Relaxed structures from a DFT study of Bi on Sb's site at the intrinsic stacking fault on (111) in GaSb (F-43m)

They can include metastable forms and reference structures, such as a clean host or a free molecule. Learned potentials proposed many of the starting structures, and made any amorphous part.

A guest at one site (BiGa96Sb95), relaxed in r2SCAN:
192
Lattice="13.009 -7.5107 0 0 15.0215 0 0 0 28.3559" pbc="T T T"
Ga 4.386 -0.028 0.004
Ga 2.169 3.813 0.004
Ga 12.96 7.482 0.004
Sb 6.506 -3.755 2.639
Sb 10.84 -3.755 2.639
Sb 8.673 -0.001 2.639
Sb 6.505 3.756 2.64
Sb 10.839 3.755 2.639
Sb 0.001 7.512 2.639
Sb 4.336 7.512 2.639
Sb 8.672 7.51 2.639
Sb 2.168 11.265 2.639
Sb 4.345 -0.005 2.653
Sb 2.168 3.765 2.653
Sb 13.001 7.506 2.653
Ga 8.673 -5.008 3.524
Ga 13.007 -5.006 3.524
Ga 2.169 -1.254 3.524
Ga 6.511 -1.255 3.535
Ga 10.842 -1.25 3.524
Ga 4.338 2.505 3.524
Ga 8.673 2.503 3.524
Ga 2.168 6.267 3.535
Ga 6.504 6.26 3.524
Ga 10.835 6.256 3.534
Ga -0.001 10.015 3.524
Ga 4.338 10.015 3.524
Sb 8.673 -5.007 6.179
Sb 2.168 -1.252 6.179
Sb 6.508 -1.254 6.187
Sb 10.841 -1.252 6.179
Sb -0.001 2.504 6.179
Sb 4.336 2.504 6.18
Sb 8.672 2.503 6.179
Sb 2.168 6.264 6.187
Sb 6.504 6.259 6.179
Sb 10.836 6.257 6.187
Sb 0 10.015 6.179
Sb 4.336 10.015 6.179
Ga 10.841 -6.259 7.064
Ga 4.337 -2.503 7.064
Ga 8.676 -2.505 7.067
Ga 2.168 1.252 7.062
Ga 6.505 1.252 7.064
Ga 10.841 1.252 7.062
Ga 0 5.008 7.064
Ga 4.336 5.008 7.064
Ga 8.669 5.006 7.067
Ga 2.168 8.767 7.067
Ga 6.505 8.763 7.062
Ga 0 12.518 7.064
Sb 10.841 -6.259 9.717
Sb 4.336 -2.503 9.717
Sb 8.674 -2.504 9.719
Sb 2.168 1.252 9.716
Sb 6.504 1.252 9.717
Sb 10.84 1.252 9.715
Sb 0 5.007 9.717
Sb 4.336 5.007 9.717
Sb 8.671 5.006 9.719
Sb 2.168 8.765 9.719
Sb 6.504 8.763 9.715
Sb 0 12.518 9.717
Ga 6.505 -3.755 10.604
Ga 10.842 -3.755 10.606
Ga 0 0.001 10.604
Ga 4.336 0.001 10.604
Ga 8.673 0.001 10.604
Ga 2.168 3.756 10.604
Ga 6.504 3.755 10.607
Ga 10.841 3.756 10.604
Ga 0 7.511 10.603
Ga 4.337 7.511 10.604
Ga 8.673 7.512 10.604
Ga 2.168 11.268 10.607
Sb 6.504 -3.756 13.273
Sb 10.841 -3.755 13.275
Sb 0 0 13.274
Sb 4.336 0 13.274
Sb 8.672 0.001 13.273
Sb 2.168 3.755 13.274
Sb 6.504 3.755 13.275
Sb 10.841 3.755 13.273
Sb -0.001 7.511 13.273
Sb 4.336 7.511 13.273
Sb 8.672 7.511 13.273
Sb 2.168 11.266 13.275
Ga 10.84 -6.26 14.166
Ga 4.336 -2.504 14.166
Ga 8.671 -2.503 14.164
Ga 2.167 1.252 14.167
Ga 6.503 1.251 14.166
Ga 10.84 1.251 14.166
Ga -0.001 5.007 14.166
Ga 4.335 5.007 14.166
Ga 8.673 5.007 14.164
Ga 13.007 5.007 14.166
Ga 2.167 8.761 14.164
Ga 6.503 8.762 14.166
Sb 10.842 -6.258 16.833
Sb 4.337 -2.503 16.834
Sb 8.672 -2.501 16.831
Sb 2.169 1.253 16.835
Sb 6.506 1.253 16.834
Sb 10.842 1.253 16.834
Sb 0.001 5.008 16.833
Sb 4.338 5.008 16.834
Sb 8.676 5.009 16.832
Sb 2.169 8.761 16.832
Sb 6.506 8.764 16.834
Sb 0.001 12.519 16.834
Ga 6.506 -3.754 17.722
Ga 10.84 -3.753 17.717
Ga 0.001 0.001 17.722
Ga 4.338 0.001 17.722
Ga 8.674 0.002 17.722
Ga 2.17 3.757 17.722
Ga 6.509 3.758 17.717
Ga 10.843 3.756 17.722
Ga 0.002 7.512 17.722
Ga 4.338 7.512 17.722
Ga 8.674 7.512 17.722
Ga 2.17 11.264 17.717
Sb 6.504 -3.755 20.374
Sb 10.836 -3.752 20.367
Sb 0 0 20.374
Sb 4.337 0 20.374
Sb 8.672 0.001 20.374
Sb 2.169 3.756 20.374
Sb 6.51 3.759 20.368
Sb 10.842 3.756 20.374
Sb 0 7.51 20.374
Sb 4.337 7.51 20.374
Sb 8.673 7.512 20.374
Sb 2.168 11.261 20.368
Ga 13.003 -5.003 21.248
Ga 4.344 2.508 21.248
Ga 2.169 13.762 21.248
Ga 8.673 -5.006 21.258
Ga 6.505 -1.251 21.258
Ga 10.841 -1.251 21.257
Ga 8.674 2.505 21.258
Ga 2.169 6.259 21.258
Ga 6.506 6.26 21.258
Ga 10.842 6.26 21.258
Ga 0.001 10.014 21.258
Ga 4.337 10.014 21.258
Sb 8.673 -5.007 23.913
Sb 13.001 -5.002 23.9
Sb 6.506 -1.252 23.914
Sb 10.841 -1.252 23.913
Sb 4.345 2.509 23.901
Sb 8.673 2.504 23.913
Sb 2.168 6.261 23.913
Sb 6.505 6.259 23.913
Sb 10.84 6.258 23.913
Sb 0 10.015 23.913
Sb 4.337 10.015 23.913
Sb 2.168 13.76 23.9
Ga 2.169 1.252 24.739
Ga 10.841 -6.26 24.797
Ga 4.339 -2.503 24.798
Ga 8.675 -2.504 24.799
Ga 6.506 1.251 24.798
Ga 10.841 1.252 24.797
Ga 0.002 5.009 24.798
Ga 4.336 5.009 24.798
Ga 8.672 5.007 24.799
Ga 2.169 8.765 24.799
Ga 6.505 8.763 24.798
Ga -0.001 12.519 24.798
Sb 8.674 -2.504 27.454
Sb 13.001 -2.49 27.454
Bi 2.167 1.252 27.455
Sb 6.52 1.252 27.454
Sb 10.841 1.252 27.453
Sb 4.344 5.021 27.454
Sb 8.671 5.007 27.455
Sb 13.001 4.993 27.454
Sb 2.168 8.764 27.454
Sb 6.504 8.763 27.453
Sb 10.825 8.763 27.454
Sb 4.344 12.505 27.454
Ga 10.841 -3.755 28.341
Ga 8.682 -0.002 28.34
Ga 13.007 0.009 28.339
Ga 10.834 3.749 28.339
Ga 6.504 3.756 28.341
Ga 4.339 7.521 28.34
Ga 8.664 7.509 28.339
Ga 2.169 11.267 28.341
Ga 6.512 11.26 28.339
